Relaxed structures: amorphous In79Hf15Sn6 oxide

A learned potential made each cell by melting and quenching, and DFT then relaxed it at 0 K.

A cell of the glass, with its volume free (Hf6In30O61Sn2), relaxed in r2SCAN+rVV10:
99
Lattice="10.9134 0 0 0 10.9134 0 0 0 10.9134" pbc="T T T"
In 1.996 8.264 0.032
In 9.827 10.889 0.044
O 0.776 4.074 0.324
O 10.533 7.227 0.554
In 2.829 4.233 0.686
In 8.534 8.063 0.652
O 0.193 1.421 0.882
O 3.036 2.12 0.935
In 7.048 2.408 1.013
In 5.941 5.799 1.072
In 5.093 9.388 1.056
O 3.14 9.625 1.186
In 1.983 0.377 1.388
O 9.691 4.959 1.776
In 10.516 3.045 1.936
O 4.277 4.858 2.009
O 8.824 9.935 2.007
O 7.445 7.01 2.118
O 1.826 7.521 2.129
O 6.939 4.254 2.168
O 4.845 7.444 2.176
Sn 0.206 6.392 2.28
O 8.611 1.939 2.593
O 5.956 1.533 2.663
O 1.654 5.031 2.787
Hf 3.283 6.486 3.029
O 5.814 9.892 3.024
Sn 7.5 0.2 3.123
In 8.314 5.495 3.339
O 2.508 0.504 3.42
O 9.851 7.122 3.586
In 5.497 3.713 3.715
In 6.252 7.876 3.801
O 0.066 2.889 3.906
In 4.461 0.512 4.019
In 9.824 9.228 3.965
O 3.792 4.977 4.521
O 0.837 9.136 4.529
O 10.09 0.41 4.583
In 1.822 3.969 4.628
O 6.385 5.809 4.556
O 7.857 9.04 4.589
O 3.247 7.459 4.746
Hf 9.146 2.298 4.813
O 9.225 4.523 4.922
In 1.217 0.336 5.045
O 4.527 2.359 4.994
O 7.558 0.64 5.082
O 7.133 3.158 5.076
O 1.761 2.28 5.803
O 5.551 8.142 5.818
O 1.153 5.649 5.854
Hf 4.43 6.262 6.049
In 1.432 7.818 5.978
O 5.111 10.745 5.992
In 7.552 4.912 6.321
Hf 6.933 9.705 6.343
In 6.069 1.84 6.459
O 9.647 2.642 6.711
O 2.205 10.347 6.673
In 10.558 4.593 6.837
O 3.706 4.711 7.231
O 9.106 5.984 7.27
O 6.015 5.92 7.391
O 3.09 7.219 7.368
O 8.016 8.392 7.437
In 3.898 9.39 7.404
In 2.858 2.651 7.457
O 0.162 8.717 7.494
O 7.396 0.431 7.704
O 7.099 3.381 7.793
O 4.74 2.095 8.101
O 1.15 3.883 8.153
O 5.778 9.218 8.224
Hf 9.626 7.676 8.355
In 8.644 2.036 8.504
Hf 2.3 5.629 8.632
In 1.16 10.39 8.594
In 5.406 4.217 8.818
O 0.326 6.304 8.828
In 6.563 7.339 8.885
O 10.432 0.822 8.98
O 2.255 1.345 9.108
O 2.814 9.261 9.207
O 3.31 4.005 9.584
In 6.976 10.397 9.582
In 0.61 2.515 9.77
O 9.544 3.438 9.784
O 9.005 9.278 9.828
O 8.435 6.641 9.88
O 5.527 5.972 10.03
In 4.177 1.676 10.152
In 10.066 5.331 10.386
O 8.072 1.109 10.549
O 2.568 6.319 10.505
O 5.685 3.166 10.644
O 5.447 0.199 10.812
O 6.593 8.584 10.801
O 0.775 9.958 10.894

A cell of the glass, with its volume free (Hf6In30O61Sn2), relaxed in r2SCAN+rVV10:
99
Lattice="10.9939 0 0 0 10.9939 0 0 0 10.9939" pbc="T T T"
O 0.149 3.666 0.38
O 4.035 8.048 0.358
In 4.887 1.107 0.621
Hf 7.974 10.631 0.718
In 1.822 2.355 0.814
O 3.784 2.874 0.879
O 6.642 6.403 1.036
In 2.078 7.909 1.178
O 9.319 1.323 1.274
In 10.339 5.513 1.392
In 0.255 10.603 1.581
O 8.701 4.272 1.655
O 6.848 0.994 1.84
O 9.44 9.779 1.906
O 6.196 3.851 2.034
In 5.286 7.869 2.091
O 6.953 9.321 2.13
O 0.883 6.56 2.157
O 1.285 1.196 2.461
O 1.667 9.42 2.556
Sn 7.331 5.434 2.738
O 4.372 1.075 2.783
In 8.29 2.499 2.803
In 4.242 3.207 2.873
O 8.993 6.664 2.891
O 3.874 6.503 3.026
O 2.151 3.76 3.061
O 4.572 9.486 3.166
Hf 6.015 10.914 3.448
In 8.594 8.706 3.465
In 1.985 5.763 3.648
O 6.406 6.923 3.809
In 2.862 10.613 3.761
O 9.864 2.018 4.193
In 0.943 2.486 4.242
O 6.981 1.817 4.409
O 7.96 4.479 4.395
O 4.861 4.209 4.528
O 7.609 10.183 4.666
O 0.294 5.337 4.829
Hf 4.836 6.203 4.937
O 2.442 1.229 5.047
In 9.407 6.085 5.008
O 9.851 8.201 5.055
O 5.013 10.955 5.262
O 2.896 6.327 5.539
In 8.609 1.042 5.595
O 2.168 9.539 5.574
In 6.452 3.479 5.727
In 0.207 9.207 6.246
O 1.114 3.27 6.263
O 5.131 7.851 6.298
In 6.255 9.75 6.428
O 10.27 0.173 6.57
O 5.807 5.358 6.578
In 3.744 0.828 6.655
In 1.31 5.35 6.694
O 8.507 5.963 6.847
In 3.07 8.184 6.809
O 8.009 2.921 7.072
O 1.087 7.458 7.228
O 7.535 0.253 7.294
O 5.058 2.42 7.268
In 0.547 1.677 7.351
O 7.687 8.551 7.416
Hf 6.757 6.776 7.631
O 2.055 0.413 7.901
O 4.844 10.398 7.954
In 9.002 4.449 8.246
O 2.823 5.125 8.232
O 10.862 5.445 8.369
In 8.864 10.019 8.431
O 10.876 9.433 8.483
In 7.025 1.778 8.603
O 10.497 2.786 8.745
In 4.083 3.4 8.869
O 2.857 8.712 8.91
O 5.507 7.682 9.092
O 7.471 5.76 9.246
In 0.294 7.465 9.31
O 2.279 2.704 9.641
In 1.178 4.438 9.613
Hf 1.649 10.399 9.601
In 3.732 6.56 9.706
Hf 4.721 9.477 9.714
O 8.569 0.663 9.83
O 5.674 2.336 10.035
O 8.227 3.343 9.971
O 4.867 4.92 10.023
O 8.305 9.144 10.288
Sn 9.826 2.17 10.542
O 1.774 6.364 10.473
O 3.336 10.841 10.593
O 0.514 0.8 10.689
O 9.896 6.619 10.702
In 7.939 7.223 10.656
O 6.039 10.507 10.797
In 6.542 4.219 10.945
O 0.846 9.042 10.912

A cell of the glass, with its volume free (Hf5In30O61Sn3), relaxed in r2SCAN+rVV10:
99
Lattice="10.9116 0 0 0 10.9116 0 0 0 10.9116" pbc="T T T"
O 6.746 1.113 0.17
In 3.103 4.205 0.18
O 1.933 8.204 0.208
O 1.348 2.808 0.327
O 7.058 6.42 0.287
O 4.687 9.215 0.598
O 4.614 2.991 0.87
O 10.402 4.765 0.864
O 3.959 6.205 0.905
In 0.544 6.711 0.903
O 1.406 10.732 1.126
O 7.451 3.731 1.174
In 8.408 1.843 1.295
In 5.615 7.362 1.466
In 6.155 10.593 1.536
O 9.454 7.41 1.604
In 8.644 5.351 1.932
In 2.928 9.403 1.878
Sn 0.609 3.539 2.139
O 2.115 4.836 2.185
O 10.06 2.07 2.526
In 5.706 3.694 2.462
O 1.708 7.594 2.646
O 6.694 8.783 2.644
In 0.511 0.46 2.933
O 7.431 0.836 2.863
O 4.578 10.681 2.935
Hf 3.282 6.268 3.002
O 4.239 8.093 3.121
O 1.715 2.195 3.224
O 5.392 5.643 3.176
In 8.604 8.446 3.382
O 10.085 4.576 3.454
O 10.249 9.685 3.731
O 2.127 10.278 3.752
O 8.28 6.384 3.916
O 4.802 2.623 3.951
O 7.362 3.65 3.966
In 3.375 1.167 4.152
Hf 5.381 9.333 4.424
In 9.499 2.865 4.546
In 1.136 8.584 4.477
In 6.585 1.739 4.625
O 0.636 6.59 4.816
In 6.605 5.442 4.995
O 3.257 6.23 5.002
O 7.68 9.641 4.999
O 10.846 1.276 5.15
O 5.364 0.224 5.363
Hf 9.774 5.776 5.366
O 6.136 7.658 5.517
In 9.6 10.617 5.67
O 0.102 4.029 5.763
O 8.331 1.731 5.928
O 3.749 9.024 5.861
O 2.775 3.719 5.963
Sn 1.72 5.42 6.096
O 9.266 7.596 6.112
O 2.817 1.027 6.225
O 8.342 4.618 6.288
O 0.564 9.452 6.301
In 1.234 2.348 6.495
In 4.319 7.203 6.652
O 5.85 2.718 6.792
Hf 7.567 8.49 6.825
O 5.624 5.505 6.894
In 2.428 10.172 7.249
O 0.112 6.077 7.274
In 5.412 0.726 7.394
In 4.228 3.989 7.368
O 8.99 9.885 7.51
Sn 7.933 3.042 7.551
O 2.906 5.962 7.659
O 6.315 9.755 7.74
In 10.6 8.158 7.885
O 1.424 3.285 8.428
O 9.788 3.079 8.544
O 7.683 7.354 8.503
O 1.745 8.607 8.53
O 7.2 1.423 8.569
O 1.016 0.454 8.745
O 3.994 10.809 8.677
O 4.771 7.466 8.907
In 10.89 4.929 9.026
O 7.341 4.158 9.121
In 6.273 5.915 9.094
O 4.605 4.256 9.404
In 8.407 10.824 9.413
In 5.326 9.409 9.541
In 2.826 7.068 9.579
Hf 0.341 2.044 9.672
O 10.295 6.772 9.788
O 9.93 9.318 9.814
In 0.966 9.839 10.239
In 6.124 2.921 10.295
O 1.681 5.498 10.273
In 8.575 7.784 10.5
O 9.652 1.178 10.629
O 7.235 9.477 10.603

A cell of the glass, with its volume free (Hf6In30O61Sn2), relaxed in r2SCAN+rVV10:
99
Lattice="10.8924 0 0 0 10.8924 0 0 0 10.8924" pbc="T T T"
In 5.482 2.96 0.002
In 8.736 1.483 0.15
O 1.183 8.725 0.07
O 5.061 9.847 0.165
O 1.677 2.677 0.661
O 10.55 0.196 0.841
O 1.341 5.458 0.815
O 7.882 10.579 1.017
In 7.391 6.118 1.137
In 4.418 8.091 1.153
In 4.208 0.466 1.505
O 7.245 2.263 1.472
O 10.11 2.821 1.534
In 1.299 7.277 1.73
In 9.471 9.266 1.836
O 4.484 2.607 1.884
In 2.516 4.111 1.978
Sn 0.712 1.424 2.112
O 8.886 7.234 2.093
O 6.133 7.622 2.113
O 2.359 0.242 2.23
O 2.934 8.299 2.526
O 7.013 4.638 2.622
O 4.192 4.989 2.776
In 7.251 0.599 2.851
In 8.659 3.394 2.922
O 0.177 8.4 2.989
O 5.316 10.525 3.165
O 1.374 2.933 3.443
Hf 5.56 3.536 3.476
O 1.83 5.707 3.558
O 8.217 9.765 3.609
O 0.305 0.174 3.68
O 9.02 1.551 3.806
In 1.894 9.639 3.858
O 9.412 5.052 3.963
In 6.149 8.553 3.953
In 9.402 7.214 4.113
O 6.461 1.938 4.265
In 0.373 4.621 4.614
Sn 3.628 5.718 4.567
O 4.345 7.506 4.771
O 4.153 2.611 4.969
Hf 9.617 10.863 4.977
O 5.525 4.875 5.07
In 5.027 0.632 5.222
O 7.53 7.398 5.195
O 2.85 0.224 5.29
In 2.133 2.236 5.329
O 9.973 8.896 5.276
O 5.592 9.564 5.814
O 0.268 6.202 5.963
O 1.919 8.909 5.968
O 2.957 4.61 6.126
O 0.576 3.332 6.24
O 8.063 10.832 6.308
In 6.907 5.77 6.38
O 0.107 0.589 6.463
In 3.999 8.224 6.69
In 0.031 8.02 6.873
In 7.316 8.854 6.933
In 4.517 3.258 7.118
Hf 1.898 10.725 7.202
O 5.584 1.308 7.294
O 8.535 2.73 7.428
O 2.847 1.754 7.46
In 1.424 5.235 7.495
O 5.81 7.274 7.521
O 6.13 4.407 7.805
Hf 7.606 1.037 7.903
In 10.589 2.245 7.904
O 8.452 5.559 7.856
O 3.094 6.673 7.896
O 9.069 8.399 7.87
O 3.465 9.684 8.165
O 0.871 9.282 8.328
O 6.71 10.094 8.691
O 0.371 6.638 8.772
O 0.978 3.779 8.927
In 4.834 0.02 9.006
O 9.193 0.371 9.141
O 1.055 0.819 9.082
Hf 7.918 4.067 9.067
In 5.069 5.943 9.152
O 4.031 3.855 9.277
In 9.168 6.979 9.359
In 2.119 7.709 9.434
O 6.962 2.125 9.6
In 2.463 2.417 9.56
O 9.553 2.941 9.748
Hf 10.78 10.116 9.894
O 6.97 7.237 10.211
O 4.114 1.338 10.397
O 6.423 4.752 10.501
O 3.784 6.915 10.524
In 7.142 9.233 10.543
O 9.014 5.284 10.617
O 9.345 8.782 10.586
In 10.858 4.186 10.832

A cell of the glass, with its volume free (Hf6In30O61Sn2), relaxed in r2SCAN+rVV10:
99
Lattice="10.9378 0 0 0 10.9378 0 0 0 10.9378" pbc="T T T"
In 5.47 2.365 0.047
In 8.567 10.287 0.091
O 3.669 5.805 0.319
In 10.081 7.429 0.284
O 6.88 3.756 0.78
O 7.113 0.863 0.914
In 0.486 1.517 1.193
O 8.955 5.853 1.183
O 6.426 6.655 1.213
In 2.625 4.148 1.379
O 5.366 9.407 1.362
O 9.803 0.16 1.53
In 2.367 9.794 1.459
O 9.742 2.807 1.553
O 0.477 8.429 1.731
Sn 4.557 6.793 1.872
O 8.729 8.652 1.877
O 4.811 2.187 2.021
O 1.144 5.457 1.97
Hf 5.747 0.282 2.299
In 10.321 4.502 2.441
O 1.707 2.653 2.503
O 3.075 7.994 2.568
Hf 7.907 6.943 2.691
In 6.076 3.747 2.844
O 4.11 4.988 2.752
O 3.697 10.807 2.824
O 1.054 10.885 2.814
Hf 10.287 9.768 2.904
In 1.107 7.107 3.228
O 9.964 6.298 3.479
O 5.549 7.322 3.631
O 6.842 1.805 3.716
O 7.414 5.154 3.677
In 2.475 1.372 3.895
In 4.311 9.077 4.001
O 6.097 10.205 4.04
O 9.062 10.679 4.362
O 10.03 3.59 4.615
In 8.754 1.886 4.662
O 8.076 7.545 4.651
O 0.188 8.737 4.714
O 5.211 3.815 4.787
In 3.355 4.841 4.867
O 1.908 6.302 4.916
O 2.24 3.191 5.247
In 9.341 5.676 5.343
In 7.465 9.433 5.346
O 4.005 0.926 5.361
In 6.311 6.192 5.357
O 1.11 0.736 5.463
Hf 5.71 1.981 5.52
O 3.17 8.899 5.688
In 0.448 2.681 6.128
In 10.444 10.331 6.075
O 7.557 2.74 6.165
O 4.472 5.973 6.407
In 1.249 7.643 6.377
O 6.284 8.11 6.534
O 9.655 1.288 6.6
In 2.641 10.768 6.623
O 7.777 5.402 6.717
O 10.573 6.331 6.875
O 6.26 0.53 6.972
O 8.653 9.572 7.088
O 5.222 3.01 7.281
In 4.344 8.117 7.356
O 0.94 9.69 7.47
Hf 7.265 3.727 7.877
O 2.673 1.496 8.016
O 2.467 7.57 8.045
In 8.105 0.513 8.092
O 0.278 3.424 8.05
O 4.103 10.173 8.079
In 4.367 4.771 8.168
Hf 4.76 1.18 8.405
In 7.468 8.098 8.352
O 2.418 4.926 8.612
In 10.273 5.309 8.656
O 6.179 5.012 8.991
Sn 1.976 3.016 9.103
O 6.773 2.083 9.159
O 5.415 7.694 9.156
O 8.705 4.024 9.338
O 8.619 6.816 9.486
In 1.101 9.783 9.529
O 7.172 9.848 9.515
O 4.032 3.023 9.627
O 9.313 0.947 9.749
In 2.398 6.71 9.905
O 0.418 6.245 10.121
O 10.155 9.149 10.096
In 5.039 9.421 10.233
O 4.705 0.538 10.298
In 7.36 5.551 10.622
O 2.765 8.747 10.562
O 1.62 0.252 10.925
In 8.477 2.453 10.896
O 1.309 3.19 10.911

A cell of the glass, with its volume free (Hf5In30O61Sn3), relaxed in r2SCAN+rVV10:
99
Lattice="10.8219 0 0 0 10.8219 0 0 0 10.8219" pbc="T T T"
O 0.931 0.883 0.029
Sn 8.253 2.49 0.028
O 4.735 4.758 0.001
O 2.91 2.787 0.111
O 2.342 5.93 0.078
In 7.101 7.819 0.385
In 1.07 7.778 0.542
Hf 9.857 5.067 0.63
In 4.751 2.72 1.019
Sn 3.987 6.34 1.205
O 8.637 0.923 1.279
O 8.345 6.388 1.369
In 10.475 10.686 1.402
In 1.396 2.405 1.496
In 4.012 9.977 1.514
O 2.896 8.097 1.706
O 8.533 3.624 1.776
O 0.471 4.171 1.816
O 10.789 6.529 1.775
Hf 7.054 10.606 1.853
O 5.351 0.977 2.043
O 8.226 8.97 2.038
O 5.754 6.477 2.32
O 0.214 8.993 2.409
O 5.64 9.209 2.596
O 5.562 3.65 2.735
In 7.266 4.97 2.719
O 2.463 10.58 2.671
O 3.064 5.641 2.831
Hf 9.477 7.656 2.879
O 0.158 1.32 2.964
O 2.958 2.656 2.982
In 1.065 5.254 3.483
In 1.885 8.694 3.643
O 7.43 0.573 3.787
In 9.438 2.425 3.893
In 5.844 1.886 4.042
In 3.938 4.238 4.048
Hf 5.528 7.73 3.957
O 8.316 6.381 4.061
In 2.331 1.092 4.242
O 0.438 7.098 4.271
O 7.64 3.399 4.45
O 10.735 3.887 4.623
O 3.75 8.235 4.602
O 9.461 8.917 4.766
O 5.302 5.887 5.014
O 4.391 0.64 5.186
O 1.729 10.107 5.3
In 7.856 10.121 5.339
O 2.444 4.992 5.386
O 5.101 3.23 5.536
O 6.503 8.534 5.479
O 9.312 0.944 5.727
In 9.745 7.011 5.795
In 6.89 4.786 5.854
O 2.294 2.245 5.989
In 3.768 9.71 6.303
In 10.745 10.197 6.251
In 0.919 3.791 6.47
In 3.721 6.217 6.454
O 8.101 6.266 6.885
Hf 4.112 2.054 6.956
O 0.025 5.676 7.013
O 2.831 8.01 7.109
In 8.108 1.789 7.367
O 10.421 8.4 7.391
O 7.991 9.925 7.427
O 6.026 1.247 7.501
O 9.877 3.088 7.503
O 7.302 3.773 7.589
In 6.883 7.931 7.58
O 3.373 0.374 7.844
O 5.434 6.286 7.951
O 5.184 9.16 8.02
O 0.331 0.062 8.223
In 9.206 4.985 8.296
O 2.767 5.868 8.35
In 1.005 7.085 8.264
O 4.285 3.494 8.373
O 1.535 3.326 8.511
In 3.989 7.689 9.007
In 9.309 9.551 9.014
In 0.03 1.978 9.063
In 5.644 0.092 9.204
In 6.049 4.405 9.162
O 8.736 1.166 9.299
O 7.991 7.856 9.353
In 2.105 10.594 9.425
Sn 2.842 4.328 9.647
O 2.058 8.475 9.623
O 10.525 6.024 9.762
O 8.029 4.543 10.062
O 6.28 2.33 10.386
O 3.929 10.713 10.443
O 10.164 3.17 10.6
O 10.383 9.19 10.703
O 5.028 7.602 10.795
O 6.691 10.017 10.781
